Relaxed surfaces of La2SiO5 (P21/c)

Miller indices refer to the conventional cell with roughly a = 9.4 Å, b = 7.5 Å, c = 7.0 Å, beta = 108.7°. A slab's termination, or an adsorbate's site, needn't be the most stable one. Unless it was free, the lattice is the bulk crystal's, which may come from another functional.

A (10-1) slab (16 La, 40 O and 8 Si atoms), relaxed in r2SCAN:
64
Lattice="7.5899 0 0 0 9.6751 0 0 0 27.4425" pbc="T T F"
O 4.465 6.386 7.862
O 0.15 0.14 8.144
O 6.582 2.682 8.296
O 2.03 7.767 8.333
O 2.85 2.717 8.523
La 6.461 7.748 8.727
La 4.711 4.088 8.784
Si 3.299 6.949 8.88
Si 6.93 1.256 9.012
La 2.42 0.388 9.176
La 0.986 3.978 9.203
O 6.723 5.511 9.479
O 5.649 0.485 9.618
O 2.834 5.6 9.72
O 4.155 7.996 9.83
O 0.503 1.719 10.117
O 7.022 7.889 11.005
O 3.459 1.594 11.32
O 4.798 3.997 11.266
O 1.843 9.159 11.434
O 0.96 4.191 11.543
La 4.92 9.209 11.818
La 6.636 5.579 11.938
Si 0.563 8.431 12.08
Si 4.352 2.683 12.153
La 2.847 5.563 12.286
La 1.208 1.904 12.443
O 4.769 6.873 12.71
O 5.612 1.92 12.794
O 0.965 7.076 12.907
O 7.316 9.499 12.987
O 3.272 3.304 13.231
O 4.318 9.281 14.212
O 0.274 3.086 14.456
O 6.625 5.509 14.535
O 1.978 0.989 14.648
O 2.821 5.712 14.732
La 6.381 1.006 15
La 4.743 7.022 15.156
Si 3.238 0.227 15.29
Si 7.027 4.154 15.363
La 0.954 7.005 15.504
La 2.67 3.376 15.625
O 6.63 8.394 15.899
O 5.747 3.426 16.008
O 4.131 1.316 16.123
O 2.792 8.587 16.176
O 0.568 4.696 16.437
O 7.087 1.191 17.326
O 3.434 4.589 17.612
O 4.756 6.985 17.722
O 1.941 2.425 17.824
O 0.867 7.074 17.963
La 6.604 8.607 18.24
La 5.17 2.522 18.266
Si 0.66 1.654 18.43
Si 4.291 5.636 18.563
La 1.129 4.837 18.716
La 2.879 8.497 18.658
O 4.739 0.193 18.919
O 1.008 0.228 19.147
O 5.56 4.818 19.109
O 7.44 2.77 19.299
O 3.125 6.199 19.58

A (010) slab (16 La, 40 O and 8 Si atoms), relaxed in r2SCAN:
64
Lattice="7.0181 0 0 3.0067 8.8044 0 0 0 30.6817" pbc="T T F"
O 4.722 0.674 7.956
O 4.815 3.33 8.737
O 1.969 5.407 8.766
La 6.849 4.586 8.852
La 8.898 7.729 8.998
Si 4.619 1.76 9.12
O 6.724 6.922 9.247
O 4.225 7.799 9.574
O 3.271 1.772 10.111
O 5.804 1.279 10.179
Si 5.503 7.1 10.308
La 3.142 4.244 10.422
O 7.814 3.442 10.568
O 5.282 5.51 10.712
La 1.06 1.005 11.01
O 5.835 7.999 11.614
O 9.242 7.955 11.597
La 4.515 0.998 12.347
O 1.895 5.416 12.419
O 4.343 3.4 12.474
La 6.584 4.313 12.532
Si 9.073 6.979 12.866
O 6.711 1.82 13.009
O 2.173 1.241 13.248
O 7.827 7.53 13.767
O 3.298 6.984 13.948
Si 0.903 1.793 14.125
La 3.376 4.499 14.337
O 5.658 5.388 14.405
O 8.094 3.37 14.507
La 5.514 7.801 14.617
O 4.205 0.82 15.298
O 0.696 0.82 15.383
La 9.023 7.801 16.064
O 4.585 3.37 16.175
La 6.885 4.499 16.345
O 2.149 5.388 16.276
Si 4.412 1.793 16.557
O 6.807 6.984 16.734
O 4.318 7.53 16.914
O 5.682 1.241 17.434
O 3.202 1.82 17.673
Si 5.564 6.979 17.816
La 3.075 4.313 18.15
O 7.852 3.4 18.207
La 1.006 0.998 18.335
O 5.404 5.416 18.263
O 5.733 7.955 19.085
O 9.344 7.999 19.067
La 4.569 1.005 19.672
O 8.791 5.51 19.969
O 4.305 3.442 20.114
La 6.651 4.244 20.26
Si 9.012 7.1 20.374
O 2.295 1.279 20.503
O 6.78 1.772 20.57
O 7.734 7.799 21.108
O 3.215 6.922 21.435
Si 1.11 1.76 21.561
La 5.389 7.729 21.684
La 3.34 4.586 21.83
O 1.306 3.33 21.944
O 5.478 5.407 21.916
O 1.213 0.674 22.725

A (10-1) slab (24 La, 60 O and 12 Si atoms), relaxed in r2SCAN with the first 40 atoms held:
96
Lattice="7.5899 0 0 0 9.6751 0 0 0 33.829" pbc="T T F"
O 5.623 1.914 12.8
O 0.999 7.094 12.916
O 7.307 9.499 12.994
O 3.245 3.252 13.236
O 4.345 9.333 14.206
O 0.283 3.086 14.449
O 6.591 5.491 14.527
O 1.967 0.996 14.642
O 2.832 5.672 14.736
La 6.4 0.983 15.032
La 4.743 7.042 15.141
Si 3.222 0.218 15.275
Si 7.017 4.147 15.361
La 0.948 6.998 15.495
La 2.605 3.382 15.604
O 6.627 8.368 15.9
O 5.761 3.369 15.994
O 2.796 8.549 16.109
O 4.078 1.279 16.187
O 0.55 4.707 16.429
O 7.04 1.112 17.4
O 3.512 4.541 17.642
O 4.794 6.946 17.72
O 1.828 2.451 17.835
O 0.963 7.126 17.929
La 4.985 2.438 18.225
La 6.642 8.497 18.334
Si 0.573 1.673 18.468
Si 4.368 5.601 18.554
La 2.847 8.453 18.688
La 1.19 4.837 18.797
O 4.758 0.148 19.093
O 5.623 4.824 19.187
O 0.999 0.328 19.302
O 7.307 2.733 19.38
O 3.245 6.162 19.622
O 4.345 2.567 20.593
O 0.283 5.996 20.835
O 6.591 8.401 20.913
O 1.967 3.906 21.029
O 4.464 6.385 7.869
O 0.158 0.144 8.132
O 6.581 2.687 8.287
O 2.022 7.759 8.343
O 2.853 2.726 8.523
La 6.464 7.752 8.731
La 4.711 4.09 8.797
Si 3.298 6.951 8.886
Si 6.937 1.26 8.998
La 2.425 0.391 9.173
La 0.987 3.988 9.198
O 6.718 5.511 9.488
O 5.663 0.482 9.61
O 2.841 5.603 9.733
O 4.154 8.009 9.824
O 0.508 1.73 10.102
O 7.028 7.884 11.015
O 3.475 1.588 11.305
O 4.792 4 11.296
O 1.83 9.183 11.431
O 0.956 4.195 11.54
La 4.932 9.218 11.816
La 6.636 5.581 11.946
Si 0.567 8.437 12.086
Si 4.354 2.668 12.165
La 2.852 5.545 12.295
La 1.195 1.901 12.429
O 4.761 6.885 12.708
O 2.829 8.609 21.121
La 6.395 3.918 21.4
La 4.738 0.275 21.534
Si 3.236 3.152 21.664
Si 7.023 7.058 21.743
La 0.954 0.239 21.883
La 2.658 6.277 22.013
O 6.633 1.624 22.289
O 5.76 6.312 22.398
O 2.798 1.819 22.533
O 4.115 4.232 22.524
O 0.562 7.611 22.814
O 7.082 4.09 23.727
O 3.436 7.486 24.005
O 4.749 0.217 24.096
O 1.927 5.338 24.219
O 0.872 0.309 24.341
La 6.603 1.832 24.631
La 5.165 5.428 24.656
Si 0.653 4.56 24.831
Si 4.292 8.544 24.943
La 2.879 1.73 25.032
La 1.126 7.742 25.097
O 4.737 3.094 25.306
O 1.009 3.133 25.542
O 5.568 7.736 25.486
O 7.432 5.676 25.697
O 3.126 9.109 25.96
